Relaxed structures: I41/amd YSi2(001) on P-6m2 WC(10-10)

1 cell of YSi2(001) on 2 of WC(10-10), with [100] along [1-213]; the film is strained by +3.9% and +1.4% in the plane and −4.0% along its normal. The learned potential PET-MAD placed the film on the substrate, for up to three pairs of terminations. DFT then relaxed up to 6 Å on each side of the interface, with the rest of the substrate held and the rest of the film rigid, and the same atoms of each slab alone.

The strained slab of I41/amd YSi2(001) alone (8 Si and 4 Y atoms), relaxed in r2SCAN+rVV10:
12
Lattice="2.8329 2.9049 0 -2.8329 2.9049 0 0 0 25.92" pbc="T T F"
Si 0.018 4.372 6.633
Y 0.017 1.468 7.723
Si 0.016 4.375 8.892
Si -1.395 2.918 10.117
Y 1.436 2.917 11.3
Si -1.4 2.915 12.381
Si 0.024 1.47 13.536
Y 0.022 4.374 14.65
Si 0.024 1.468 15.823
Si 1.434 2.925 17.015
Y -1.394 2.919 18.224
Si 1.438 2.915 19.29
